Relaxed surfaces of ReFeP (Pnma)

Miller indices refer to the conventional cell with roughly a = 5.6 Å, b = 3.7 Å, c = 6.6 Å. A slab's termination, or an adsorbate's site, needn't be the most stable one. Unless it was free, the lattice is the bulk crystal's, which may come from another functional.

A (210) slab (20 Fe, 20 P and 20 Re atoms), relaxed in r2SCAN:
60
Lattice="6.5184 0 0 0 9.4194 0 0 0 24.8897" pbc="T T F"
P 0.808 0.231 7.298
P 2.451 4.941 7.298
Re 2.046 2.397 7.699
Re 1.213 7.107 7.699
Fe 0.366 4.424 7.907
Fe 2.893 9.134 7.907
Fe 6.105 2.054 8.043
Fe 3.673 6.764 8.043
P 4.077 1.515 8.375
Re 4.376 4 8.395
P 5.7 6.224 8.375
Re 5.401 8.71 8.395
P 0.772 3.18 9.571
P 2.487 7.889 9.571
Re 1.15 0.661 9.724
Re 2.11 5.371 9.724
Fe 2.832 2.703 10.125
Fe 0.428 7.413 10.125
Fe 3.735 0.279 10.226
Fe 6.042 4.989 10.226
Re 5.428 2.322 10.601
Re 4.35 7.032 10.601
P 4.018 4.532 10.793
P 5.76 9.242 10.793
P 2.479 1.425 11.809
P 0.78 6.134 11.809
Re 1.077 3.617 12.023
Re 2.182 8.327 12.023
Fe 0.448 0.973 12.379
Fe 2.812 5.683 12.379
Fe 3.707 3.251 12.511
Fe 6.071 7.961 12.511
Re 4.337 0.607 12.867
Re 5.441 5.317 12.867
P 5.738 2.799 13.081
P 4.039 7.509 13.081
P 2.501 4.402 14.096
P 0.759 9.111 14.096
Re 2.169 1.902 14.289
Re 1.09 6.611 14.289
Fe 0.476 3.945 14.664
Fe 2.783 8.655 14.664
Fe 6.091 1.521 14.765
Fe 3.687 6.231 14.765
Re 4.409 3.563 15.166
Re 5.369 8.273 15.166
P 4.032 1.044 15.319
P 5.746 5.754 15.319
Re 1.117 0.224 16.494
P 0.818 2.71 16.515
Re 2.142 4.933 16.494
P 2.441 7.419 16.515
Fe 2.845 2.17 16.847
Fe 0.414 6.88 16.847
Fe 6.152 4.509 16.982
Fe 3.625 9.219 16.982
Re 5.305 1.827 17.191
Re 4.472 6.537 17.191
P 4.067 3.993 17.592
P 5.71 8.703 17.592

A (112) slab (20 Fe, 20 P and 20 Re atoms), relaxed in r2SCAN:
60
Lattice="6.83 0 0 -2.7231 9.0401 0 0 0 24.6954" pbc="T T F"
P -0.064 4.856 7.348
P 2.49 2.445 7.371
Fe 1.454 6.497 7.373
Re 4.566 4.025 7.697
Fe 1.817 0.328 7.854
Fe 4.338 1.435 7.922
Re 3.453 8.572 7.869
Re -0.032 2.213 8.056
P 3.402 6.053 8.137
Re -1.132 6.808 8.184
P 0.967 8.36 8.196
Fe 1.831 4.242 8.411
Fe -0.49 4.424 9.546
P 0.461 0.346 9.628
P 4.841 2.652 9.595
Re 2.419 1.972 9.814
Re 1.361 6.386 9.972
Fe 3.917 7.203 10.06
Re 4.756 0.084 10.164
Fe -0.496 8.341 10.158
Re 3.716 4.545 10.305
Fe -0.176 2.106 10.643
P 1.311 3.87 10.58
P -1.112 6.16 10.626
Fe 4.29 2.253 11.764
P 2.465 7.214 11.819
P 2.824 0.49 11.859
Re -2.363 8.856 12.092
Re -0.686 4.229 12.259
Fe 1.904 5.05 12.288
Fe 4.256 6.16 12.408
Re 0.016 6.981 12.437
Re 1.693 2.355 12.604
P 6.06 1.68 12.836
P 3.696 3.996 12.876
Fe 1.871 8.957 12.931
Fe 2.23 0.064 14.052
P 0.442 5.051 14.069
P -1.981 7.341 14.115
Re 2.445 6.665 14.39
Re 4.127 2.086 14.531
Fe -0.173 2.869 14.537
Fe 2.243 4.007 14.635
Re 4.799 4.824 14.723
Re 6.465 0.198 14.881
P 1.593 1.824 15.067
Fe -0.179 6.786 15.149
P 1.319 8.558 15.1
Fe 4.329 6.968 16.285
P 5.194 2.851 16.499
Re 0.463 4.402 16.511
P 2.759 5.157 16.559
Re -0.638 8.997 16.639
Fe 4.545 0.735 16.774
Fe 0.237 1.842 16.841
Re 2.707 2.638 16.826
Re 1.595 7.185 16.999
Fe 4.706 4.713 17.322
P -0.605 6.354 17.348
P 3.671 8.765 17.324

A (011) slab (16 Fe, 16 P and 16 Re atoms), relaxed in r2SCAN:
48
Lattice="5.7117 0 0 0 7.5176 0 0 0 26.6729" pbc="T T F"
P 1.506 0.696 7.351
P 1.349 4.455 7.351
Fe 3.669 0.939 7.571
Fe 4.899 4.698 7.571
Re 0.141 2.404 8.266
Re 2.714 6.162 8.266
Re 2.998 3.257 8.688
Re 5.569 7.015 8.688
Fe 2.093 0.848 9.535
Fe 0.763 4.606 9.535
P 4.22 1.134 9.661
P 4.348 4.893 9.661
P 1.335 2.617 10.487
P 1.521 6.376 10.487
Fe 4.906 2.907 10.671
Fe 3.662 6.666 10.671
Re 0.188 0.467 11.443
Re 2.668 4.226 11.443
Re 3.053 1.429 11.996
Re 5.515 5.188 11.996
Fe 0.795 2.741 12.739
Fe 2.061 6.5 12.739
P 4.384 3.051 12.924
P 4.184 6.809 12.924
P 1.328 0.736 13.749
P 1.528 4.495 13.749
Fe 4.917 1.045 13.934
Fe 3.651 4.804 13.934
Re 2.659 2.357 14.677
Re 0.197 6.116 14.677
Re 5.524 3.319 15.23
Re 3.044 7.078 15.23
Fe 0.806 0.879 16.002
Fe 2.05 4.638 16.002
P 4.377 1.169 16.186
P 4.191 4.928 16.186
P 1.492 2.652 17.012
P 1.364 6.411 17.012
Fe 3.619 2.939 17.138
Fe 4.949 6.697 17.138
Re 2.713 0.53 17.985
Re 0.142 4.288 17.985
Re 5.57 1.383 18.407
Re 2.997 5.141 18.407
Fe 2.043 2.847 19.102
Fe 0.813 6.606 19.102
P 4.205 3.09 19.322
P 4.362 6.849 19.322

A (100) slab (8 Fe, 8 P and 8 Re atoms), relaxed in r2SCAN:
24
Lattice="3.745 0 0 0 6.5184 0 0 0 26.1328" pbc="T T F"
P 2.809 3.946 7.433
Fe 2.809 6.137 8.149
Re 2.809 2.042 8.781
Re 0.936 4.461 8.924
Fe 0.936 0.429 9.569
P 0.936 2.507 10.232
P 2.809 5.758 10.197
Fe 2.809 3.705 10.876
Re 2.809 1.1 11.52
Re 0.936 5.428 11.793
Fe 0.936 2.814 12.395
P 2.809 4.043 12.992
P 0.936 0.784 13.141
Fe 2.809 6.073 13.738
Re 2.809 2.169 14.34
Re 0.936 4.359 14.613
Fe 0.936 0.446 15.256
P 0.936 2.499 15.936
P 2.809 5.766 15.901
Fe 2.809 3.689 16.563
Re 2.809 1.202 17.208
Re 0.936 5.301 17.352
Fe 0.936 2.878 17.984
P 0.936 0.687 18.7
